Relaxed structures from a DFT study of Al(N(CH3)2)2(acac) adsorbed on Al-terminated θ-CuAl2(001)

They can include metastable forms and reference structures, such as a clean host or a free molecule. Learned potentials proposed many of the starting structures, and made any amorphous part.

A slab (Al81C9Cu30H19N2O2), relaxed in rev-vdW-DF2 with the first 60 atoms held:
143
Lattice="13.5152 0 0 0 13.5152 0 0 0 27.5" pbc="T T F"
Al 2.275 0.068 6
Al 5.474 0.428 6
Al 13.447 2.275 6
Al 3.131 2.635 6
Al 7.681 2.771 6
Al 10.88 3.131 6
Al 5.338 4.978 6
Al 8.537 5.338 6
Al 13.087 5.474 6
Al 2.771 5.834 6
Al 10.744 7.681 6
Al 0.428 8.041 6
Al 4.978 8.177 6
Al 8.177 8.537 6
Al 2.635 10.384 6
Al 5.834 10.744 6
Al 10.384 10.88 6
Al 0.068 11.24 6
Al 8.041 13.087 6
Al 11.24 13.447 6
Cu 0 0 7.218
Cu 9.461 1.352 7.218
Cu 5.406 2.703 7.218
Cu 1.352 4.055 7.218
Cu 10.812 5.406 7.218
Cu 6.758 6.758 7.218
Cu 2.703 8.109 7.218
Cu 12.164 9.461 7.218
Cu 8.109 10.812 7.218
Cu 4.055 12.164 7.218
Al 3.987 0.924 8.435
Al 7.186 1.284 8.435
Al 11.736 1.419 8.435
Al 1.419 1.779 8.435
Al 9.393 3.627 8.435
Al 12.591 3.987 8.435
Al 3.627 4.122 8.435
Al 6.826 4.482 8.435
Al 1.284 6.33 8.435
Al 4.482 6.69 8.435
Al 9.033 6.826 8.435
Al 12.232 7.186 8.435
Al 6.69 9.033 8.435
Al 9.889 9.393 8.435
Al 0.924 9.529 8.435
Al 4.122 9.889 8.435
Al 12.096 11.736 8.435
Al 1.779 12.096 8.435
Al 6.33 12.232 8.435
Al 9.529 12.591 8.435
Cu 0 0 9.653
Cu 9.461 1.352 9.653
Cu 5.406 2.703 9.653
Cu 1.352 4.055 9.653
Cu 10.812 5.406 9.653
Cu 6.758 6.758 9.653
Cu 2.703 8.109 9.653
Cu 12.164 9.461 9.653
Cu 8.109 10.812 9.653
Cu 4.055 12.164 9.653
Al 2.811 5.82 10.74
Al 2.28 0.052 10.824
Al 5.474 0.405 10.82
Al 13.428 2.267 10.805
Al 3.122 2.586 10.791
Al 7.691 2.798 10.823
Al 10.895 3.128 10.809
Al 5.34 4.983 10.811
Al 8.543 5.338 10.82
Al 10.721 7.687 10.796
Al 4.976 8.215 10.772
Al 5.811 10.735 10.772
Al 10.38 10.902 10.799
Al 0.12 11.215 10.777
Al 8.014 13.086 10.814
Al 11.227 13.426 10.795
Al 13.116 5.516 10.87
Al 0.431 8.023 10.869
Al 8.172 8.54 10.856
Al 2.659 10.36 10.857
Cu 9.441 1.352 12.122
Cu 5.424 2.696 12.126
Cu 1.346 4.024 12.11
Cu 6.761 6.795 12.142
Cu 2.697 8.125 12.143
Cu 12.143 9.483 12.068
Cu 8.091 10.8 12.131
Cu 13.512 13.508 12.106
Cu 10.864 5.426 12.153
Cu 4.026 12.118 12.154
Al 12.55 3.819 13.032
Al 3.666 4.133 13.031
Al 6.376 9.158 12.995
Al 1.698 11.972 13.025
Al 3.95 0.926 13.089
Al 7.153 1.181 13.069
Al 11.706 1.352 13.122
Al 1.46 1.74 13.087
Al 9.365 3.651 13.084
Al 6.886 4.494 13.094
Al 4.497 6.668 13.053
Al 9.068 6.871 13.096
Al 12.279 7.242 13.075
Al 9.881 9.361 13.079
Al 12.067 11.74 13.065
Al 6.301 12.211 13.101
Al 9.572 12.569 13.078
Al 1.716 6.15 13.232
Al 0.827 9.51 13.156
Al 3.824 9.948 13.488
O 0.588 8.746 14.832
C 13.293 7.479 14.916
H 0.234 5.341 15.139
C 0.724 6.325 15.19
N 3.512 9.933 15.527
H 4.513 11.82 15.686
H 2.73 11.924 15.656
H 4.684 8.159 15.802
H 11.599 8.499 15.828
C 12.277 7.656 16.042
H 5.591 9.688 15.973
C 3.581 11.337 16.032
H 2.039 4.215 16.11
C 1.786 6.366 16.114
H 11.665 6.745 16.134
Al 1.812 9.144 16.109
C 4.63 9.188 16.182
H 13.02 10.86 16.221
H 3.517 5.16 16.494
C 2.424 5.109 16.618
O 2.313 7.473 16.563
H 12.774 7.845 17.011
H 3.559 11.358 17.133
C 13.438 10.971 17.235
H 4.486 9.15 17.276
N 1.031 10.059 17.441
H 0.223 12.034 17.357
H 2.22 5.023 17.699
H 12.616 10.783 17.956
C 1.584 10.163 18.776
H 2.403 9.441 18.924
H 1.985 11.177 18.996
H 0.819 9.95 19.549

A slab (Al81C9Cu30H19N2O2), relaxed in rev-vdW-DF2 with the first 60 atoms held:
143
Lattice="13.5152 0 0 0 13.5152 0 0 0 27.5" pbc="T T F"
Al 2.275 0.068 6
Al 5.474 0.428 6
Al 13.447 2.275 6
Al 3.131 2.635 6
Al 7.681 2.771 6
Al 10.88 3.131 6
Al 5.338 4.978 6
Al 8.537 5.338 6
Al 13.087 5.474 6
Al 2.771 5.834 6
Al 10.744 7.681 6
Al 0.428 8.041 6
Al 4.978 8.177 6
Al 8.177 8.537 6
Al 2.635 10.384 6
Al 5.834 10.744 6
Al 10.384 10.88 6
Al 0.068 11.24 6
Al 8.041 13.087 6
Al 11.24 13.447 6
Cu 0 0 7.218
Cu 9.461 1.352 7.218
Cu 5.406 2.703 7.218
Cu 1.352 4.055 7.218
Cu 10.812 5.406 7.218
Cu 6.758 6.758 7.218
Cu 2.703 8.109 7.218
Cu 12.164 9.461 7.218
Cu 8.109 10.812 7.218
Cu 4.055 12.164 7.218
Al 3.987 0.924 8.435
Al 7.186 1.284 8.435
Al 11.736 1.419 8.435
Al 1.419 1.779 8.435
Al 9.393 3.627 8.435
Al 12.591 3.987 8.435
Al 3.627 4.122 8.435
Al 6.826 4.482 8.435
Al 1.284 6.33 8.435
Al 4.482 6.69 8.435
Al 9.033 6.826 8.435
Al 12.232 7.186 8.435
Al 6.69 9.033 8.435
Al 9.889 9.393 8.435
Al 0.924 9.529 8.435
Al 4.122 9.889 8.435
Al 12.096 11.736 8.435
Al 1.779 12.096 8.435
Al 6.33 12.232 8.435
Al 9.529 12.591 8.435
Cu 0 0 9.653
Cu 9.461 1.352 9.653
Cu 5.406 2.703 9.653
Cu 1.352 4.055 9.653
Cu 10.812 5.406 9.653
Cu 6.758 6.758 9.653
Cu 2.703 8.109 9.653
Cu 12.164 9.461 9.653
Cu 8.109 10.812 9.653
Cu 4.055 12.164 9.653
Al 5.482 0.415 10.758
Al 13.418 2.289 10.764
Al 7.677 2.81 10.8
Al 10.884 3.138 10.824
Al 5.316 4.962 10.805
Al 8.521 5.33 10.814
Al 13.093 5.523 10.785
Al 2.805 5.811 10.799
Al 10.739 7.686 10.815
Al 0.432 8.056 10.824
Al 4.979 8.153 10.834
Al 8.193 8.52 10.809
Al 2.622 10.403 10.802
Al 5.82 10.696 10.783
Al 10.407 10.91 10.805
Al 0.115 11.253 10.793
Al 8.033 13.085 10.793
Al 11.254 13.444 10.82
Al 2.299 0.098 10.894
Al 3.118 2.611 10.902
Cu 9.489 1.367 12.129
Cu 1.342 4.085 12.073
Cu 10.801 5.412 12.128
Cu 6.741 6.752 12.123
Cu 2.714 8.107 12.114
Cu 12.185 9.469 12.114
Cu 8.153 10.79 12.109
Cu 0.075 0.025 12.171
Cu 5.353 2.67 12.164
Cu 4.039 12.165 12.154
Al 7.23 1.197 12.992
Al 1.242 6.362 13.048
Al 0.988 9.693 13.016
Al 4.183 9.851 13.049
Al 12.084 11.753 13.042
Al 6.399 12.168 13.045
Al 11.779 1.482 13.083
Al 9.273 3.674 13.071
Al 12.583 3.979 13.051
Al 6.767 4.488 13.121
Al 4.428 6.507 13.051
Al 9.024 6.862 13.088
Al 12.28 7.177 13.086
Al 6.668 9.045 13.086
Al 9.909 9.33 13.071
Al 9.604 12.578 13.08
Al 1.322 1.91 13.151
Al 3.527 4.038 13.314
Al 1.836 12.191 13.343
Al 4.559 0.682 13.384
O 2.021 2.042 14.904
C 2.856 3.304 15.164
O 4.331 0.725 15.307
H 1.044 4.475 15.378
N 1.902 12.503 15.352
H 13.379 13.129 15.524
H 3.795 11.536 15.612
H 0.121 11.366 15.672
H 6.952 1.39 15.79
H 2.375 10.461 15.773
Al 2.602 0.671 15.934
C 4.875 1.91 15.903
C 4.128 3.027 15.875
C 1.968 4.263 15.937
C 0.535 12.357 15.931
C 2.766 11.469 15.996
H 2.494 5.219 16.09
H 4.546 3.905 16.378
C 6.205 1.72 16.537
H 1.693 3.859 16.926
H 6.556 2.659 16.985
H 0.575 12.45 17.029
H 2.775 11.607 17.092
H 6.173 0.94 17.316
H 0.431 1.677 17.505
N 2.369 0.854 17.704
H 4.247 0.065 18.261
C 1.183 1.456 18.279
C 3.387 0.593 18.7
H 1.408 2.412 18.8
H 0.705 0.79 19.028
H 3.772 1.526 19.166
H 2.997 13.473 19.522

A slab (Al81C9Cu30H19N2O2), relaxed in rev-vdW-DF2 with the first 60 atoms held:
143
Lattice="13.5152 0 0 0 13.5152 0 0 0 27.5" pbc="T T F"
Al 2.275 0.068 6
Al 5.474 0.428 6
Al 13.447 2.275 6
Al 3.131 2.635 6
Al 7.681 2.771 6
Al 10.88 3.131 6
Al 5.338 4.978 6
Al 8.537 5.338 6
Al 13.087 5.474 6
Al 2.771 5.834 6
Al 10.744 7.681 6
Al 0.428 8.041 6
Al 4.978 8.177 6
Al 8.177 8.537 6
Al 2.635 10.384 6
Al 5.834 10.744 6
Al 10.384 10.88 6
Al 0.068 11.24 6
Al 8.041 13.087 6
Al 11.24 13.447 6
Cu 0 0 7.218
Cu 9.461 1.352 7.218
Cu 5.406 2.703 7.218
Cu 1.352 4.055 7.218
Cu 10.812 5.406 7.218
Cu 6.758 6.758 7.218
Cu 2.703 8.109 7.218
Cu 12.164 9.461 7.218
Cu 8.109 10.812 7.218
Cu 4.055 12.164 7.218
Al 3.987 0.924 8.435
Al 7.186 1.284 8.435
Al 11.736 1.419 8.435
Al 1.419 1.779 8.435
Al 9.393 3.627 8.435
Al 12.591 3.987 8.435
Al 3.627 4.122 8.435
Al 6.826 4.482 8.435
Al 1.284 6.33 8.435
Al 4.482 6.69 8.435
Al 9.033 6.826 8.435
Al 12.232 7.186 8.435
Al 6.69 9.033 8.435
Al 9.889 9.393 8.435
Al 0.924 9.529 8.435
Al 4.122 9.889 8.435
Al 12.096 11.736 8.435
Al 1.779 12.096 8.435
Al 6.33 12.232 8.435
Al 9.529 12.591 8.435
Cu 0 0 9.653
Cu 9.461 1.352 9.653
Cu 5.406 2.703 9.653
Cu 1.352 4.055 9.653
Cu 10.812 5.406 9.653
Cu 6.758 6.758 9.653
Cu 2.703 8.109 9.653
Cu 12.164 9.461 9.653
Cu 8.109 10.812 9.653
Cu 4.055 12.164 9.653
Al 10.42 10.943 10.695
Al 2.266 0.083 10.816
Al 5.491 0.429 10.808
Al 13.434 2.272 10.818
Al 3.124 2.615 10.813
Al 7.693 2.796 10.815
Al 10.9 3.129 10.809
Al 5.329 4.991 10.812
Al 8.538 5.339 10.817
Al 13.089 5.489 10.798
Al 2.783 5.822 10.819
Al 0.414 8 10.789
Al 4.988 8.194 10.808
Al 8.233 8.539 10.846
Al 2.589 10.395 10.782
Al 5.818 10.735 10.8
Al 8.026 13.105 10.824
Al 11.251 13.445 10.796
Al 10.759 7.691 10.908
Al 0.037 11.239 10.853
Cu 9.465 1.342 12.136
Cu 5.411 2.712 12.122
Cu 1.361 4.04 12.115
Cu 10.811 5.41 12.104
Cu 6.786 6.79 12.138
Cu 2.716 8.076 12.105
Cu 12.196 9.429 12.139
Cu 8.078 10.843 12.095
Cu 4.048 12.175 12.111
Cu 13.466 13.456 12.188
Al 1.18 6.345 13.046
Al 6.571 9.101 13.043
Al 1.776 12 13.037
Al 9.757 12.524 12.953
Al 3.94 0.947 13.079
Al 7.173 1.248 13.094
Al 11.754 1.511 13.066
Al 1.443 1.752 13.088
Al 9.36 3.642 13.086
Al 12.601 3.987 13.087
Al 3.645 4.17 13.083
Al 6.873 4.487 13.087
Al 4.493 6.645 13.089
Al 9.072 6.928 13.059
Al 0.967 9.498 13.05
Al 9.973 9.721 13.062
Al 4.082 9.9 13.097
Al 6.319 12.289 13.091
Al 12.215 7.143 13.264
Al 12.273 11.583 13.462
O 9.971 9.238 14.823
C 9.712 7.746 14.924
H 10.951 5.96 15.218
C 11.004 7.053 15.282
N 12.249 11.466 15.511
H 10.805 13.047 15.644
H 12.513 0.065 15.706
H 7.696 8.046 15.692
H 0.459 10.232 15.812
H 0.771 11.987 15.897
C 8.637 7.55 15.986
C 11.805 12.796 16.028
H 8.426 6.476 16.106
Al 10.942 10.104 16.095
H 8.179 10.886 16.055
C 11.96 7.528 16.181
C 0.051 11.191 16.155
H 12.967 5.615 16.328
H 0.52 7.049 16.382
O 12.027 8.772 16.596
C 13.056 6.646 16.693
H 8.955 7.959 16.962
C 8.48 11.162 17.078
H 11.763 12.793 17.129
H 8.383 12.266 17.169
H 13.465 11.157 17.254
N 9.826 10.702 17.366
H 13.036 6.652 17.794
H 7.741 10.716 17.776
C 10.242 11.023 18.715
H 11.255 10.64 18.919
H 10.248 12.117 18.914
H 9.564 10.568 19.466

A slab (Al81C9Cu30H19N2O2), relaxed in rev-vdW-DF2 with the first 60 atoms held:
143
Lattice="13.5152 0 0 0 13.5152 0 0 0 27.5" pbc="T T F"
Al 2.275 0.068 6
Al 5.474 0.428 6
Al 13.447 2.275 6
Al 3.131 2.635 6
Al 7.681 2.771 6
Al 10.88 3.131 6
Al 5.338 4.978 6
Al 8.537 5.338 6
Al 13.087 5.474 6
Al 2.771 5.834 6
Al 10.744 7.681 6
Al 0.428 8.041 6
Al 4.978 8.177 6
Al 8.177 8.537 6
Al 2.635 10.384 6
Al 5.834 10.744 6
Al 10.384 10.88 6
Al 0.068 11.24 6
Al 8.041 13.087 6
Al 11.24 13.447 6
Cu 0 0 7.218
Cu 9.461 1.352 7.218
Cu 5.406 2.703 7.218
Cu 1.352 4.055 7.218
Cu 10.812 5.406 7.218
Cu 6.758 6.758 7.218
Cu 2.703 8.109 7.218
Cu 12.164 9.461 7.218
Cu 8.109 10.812 7.218
Cu 4.055 12.164 7.218
Al 3.987 0.924 8.435
Al 7.186 1.284 8.435
Al 11.736 1.419 8.435
Al 1.419 1.779 8.435
Al 9.393 3.627 8.435
Al 12.591 3.987 8.435
Al 3.627 4.122 8.435
Al 6.826 4.482 8.435
Al 1.284 6.33 8.435
Al 4.482 6.69 8.435
Al 9.033 6.826 8.435
Al 12.232 7.186 8.435
Al 6.69 9.033 8.435
Al 9.889 9.393 8.435
Al 0.924 9.529 8.435
Al 4.122 9.889 8.435
Al 12.096 11.736 8.435
Al 1.779 12.096 8.435
Al 6.33 12.232 8.435
Al 9.529 12.591 8.435
Cu 0 0 9.653
Cu 9.461 1.352 9.653
Cu 5.406 2.703 9.653
Cu 1.352 4.055 9.653
Cu 10.812 5.406 9.653
Cu 6.758 6.758 9.653
Cu 2.703 8.109 9.653
Cu 12.164 9.461 9.653
Cu 8.109 10.812 9.653
Cu 4.055 12.164 9.653
Al 2.813 5.82 10.738
Al 2.28 0.052 10.823
Al 5.474 0.405 10.82
Al 13.427 2.266 10.804
Al 3.122 2.585 10.791
Al 7.691 2.798 10.823
Al 10.895 3.128 10.809
Al 5.342 4.983 10.812
Al 8.543 5.338 10.82
Al 10.721 7.687 10.796
Al 4.976 8.214 10.772
Al 5.81 10.735 10.772
Al 10.38 10.901 10.799
Al 0.119 11.215 10.776
Al 8.013 13.086 10.814
Al 11.227 13.426 10.795
Al 13.116 5.517 10.871
Al 0.431 8.024 10.871
Al 8.172 8.54 10.856
Al 2.659 10.36 10.857
Cu 9.44 1.352 12.122
Cu 5.424 2.696 12.127
Cu 1.346 4.02 12.107
Cu 6.761 6.795 12.143
Cu 2.696 8.126 12.144
Cu 12.145 9.483 12.07
Cu 8.091 10.8 12.131
Cu 13.512 13.508 12.105
Cu 10.865 5.426 12.154
Cu 4.025 12.117 12.154
Al 12.55 3.816 13.03
Al 3.666 4.135 13.028
Al 6.376 9.158 12.996
Al 1.695 11.969 13.02
Al 3.951 0.925 13.089
Al 7.152 1.18 13.069
Al 11.705 1.35 13.123
Al 1.46 1.738 13.086
Al 9.365 3.651 13.084
Al 6.886 4.493 13.094
Al 4.494 6.669 13.054
Al 9.068 6.871 13.096
Al 12.276 7.245 13.078
Al 9.881 9.36 13.079
Al 12.07 11.739 13.068
Al 6.3 12.21 13.102
Al 9.574 12.568 13.077
Al 1.703 6.149 13.22
Al 0.826 9.507 13.165
Al 3.825 9.948 13.488
O 0.594 8.74 14.842
C 13.294 7.476 14.921
H 0.216 5.334 15.132
C 0.716 6.313 15.185
N 3.506 9.936 15.525
H 2.681 11.91 15.647
H 4.465 11.843 15.7
H 4.712 8.187 15.812
H 11.606 8.5 15.837
C 12.277 7.652 16.046
H 5.587 9.734 15.986
C 3.54 11.339 16.033
H 2.018 4.18 16.069
C 1.794 6.334 16.09
H 11.659 6.744 16.133
Al 1.83 9.106 16.118
C 4.635 9.215 16.189
H 13.109 10.9 16.311
H 3.51 5.103 16.453
O 2.349 7.431 16.531
C 2.418 5.065 16.582
H 12.775 7.833 17.017
H 3.502 11.357 17.134
H 4.484 9.178 17.283
C 0.006 10.936 17.333
N 1.07 9.966 17.498
H 0.351 11.978 17.516
H 2.217 4.975 17.663
H 12.684 10.746 18.036
C 1.614 9.968 18.84
H 2.393 9.197 18.953
H 2.063 10.947 19.12
H 0.83 9.753 19.595
